Relaxed surfaces of ZrTi3As2 (I4mm)

Miller indices refer to the conventional cell with roughly a = 3.7 Å, c = 14.6 Å. A slab's termination, or an adsorbate's site, needn't be the most stable one. Unless it was free, the lattice is the bulk crystal's, which may come from another functional.

A (110) slab (6 As, 9 Ti and 3 Zr atoms), relaxed in r2SCAN with the first 8 atoms held:
18
Lattice="5.2712 0 0 -2.6356 7.2834 0 0 0 21.589" pbc="T T F"
Ti 1.214 2.7 6.349
Ti 4.057 2.7 6.349
As 2.636 0.617 7.36
As 2.636 4.637 7.494
Zr 0 0.05 7.64
Ti 0 5.178 7.726
Ti 1.318 2.668 8.886
Ti 3.953 2.668 8.886
Zr 2.636 0.036 10.199
As 0 0.753 10.216
As 0 4.543 10.203
Ti 2.636 5.238 10.19
Ti 1.337 2.68 11.65
Ti 3.934 2.68 11.65
Ti 0 5.318 12.567
Zr 0 0.006 12.719
As 2.636 4.642 12.855
As 2.636 0.668 12.957

A (110) slab (6 As, 9 Ti and 3 Zr atoms), relaxed in r2SCAN with the first 10 atoms held:
18
Lattice="5.2712 0 0 -2.6356 7.2834 0 0 0 21.589" pbc="T T F"
As 2.636 0.655 6.136
As 2.636 4.626 6.225
Zr 2.636 7.277 6.375
Ti 0 5.3 6.51
Ti 1.334 2.671 7.451
Ti 3.937 2.671 7.451
Zr 2.636 0.004 8.886
As 0 0.715 8.886
As 0 4.575 8.886
Ti 2.636 5.217 8.886
Ti 1.334 2.659 10.199
Ti 3.937 2.659 10.199
Zr 0 0.045 11.45
Ti 0 5.172 11.364
As 2.636 4.634 11.596
As 2.636 0.61 11.728
Ti 1.214 2.694 12.738
Ti 4.058 2.694 12.738

A (110) slab with Cl added as an adsorbate (6 As, 1 Cl, 9 Ti and 3 Zr atoms), relaxed in r2SCAN with the first 10 atoms held:
19
Lattice="5.2712 0 0 -2.6356 7.2834 0 0 0 21.589" pbc="T T F"
As 2.636 0.655 6.136
As 2.636 4.626 6.225
Zr 2.636 7.277 6.375
Ti 0 5.3 6.51
Ti 1.334 2.671 7.451
Ti 3.937 2.671 7.451
Zr 2.636 0.004 8.886
As 0 0.715 8.886
As 0 4.575 8.886
Ti 2.636 5.217 8.886
Ti 1.326 2.665 10.208
Ti 3.935 2.664 10.197
Zr 0.005 0.045 11.437
Ti 0.01 5.185 11.351
As 2.645 4.614 11.633
As 2.642 0.653 11.745
Ti 4.055 2.697 12.843
Ti 1.249 2.697 12.856
Cl 0.008 2.745 14.904

A (110) slab with OH added as an adsorbate (6 As, 1 H, 1 O, 9 Ti and 3 Zr atoms), relaxed in r2SCAN with the first 10 atoms held:
20
Lattice="5.2712 0 0 -2.6356 7.2834 0 0 0 21.589" pbc="T T F"
As 2.636 0.655 6.136
As 2.636 4.626 6.225
Zr 2.636 7.277 6.375
Ti 0 5.3 6.51
Ti 1.334 2.671 7.451
Ti 3.937 2.671 7.451
Zr 2.636 0.004 8.886
As 0 0.715 8.886
As 0 4.575 8.886
Ti 2.636 5.217 8.886
Ti 1.332 2.665 10.204
Ti 3.942 2.665 10.206
Zr 0.001 0.034 11.436
Ti 0.003 5.179 11.351
As 2.638 4.602 11.649
As 2.636 0.654 11.752
Ti 1.208 2.685 12.871
Ti 4.064 2.684 12.874
O 0.002 2.767 14.482
H -0.003 2.133 15.204

A (110) slab with OH added as an adsorbate (6 As, 1 H, 1 O, 9 Ti and 3 Zr atoms), relaxed in r2SCAN with the first 10 atoms held:
20
Lattice="5.2712 0 0 -2.6356 7.2834 0 0 0 21.589" pbc="T T F"
As 2.636 0.655 6.136
As 2.636 4.626 6.225
Zr 2.636 7.277 6.375
Ti 0 5.3 6.51
Ti 1.334 2.671 7.451
Ti 3.937 2.671 7.451
Zr 2.636 0.004 8.886
As 0 0.715 8.886
As 0 4.575 8.886
Ti 2.636 5.217 8.886
Ti 1.336 2.64 10.188
Ti 3.942 2.639 10.199
Zr 0 0.016 11.442
Ti -0.001 5.136 11.406
As 2.635 4.614 11.482
As 2.636 0.585 11.776
Ti 1.278 2.674 12.708
Ti 3.977 2.677 12.722
O -0.002 4.123 13.437
H 0.007 4.704 14.203
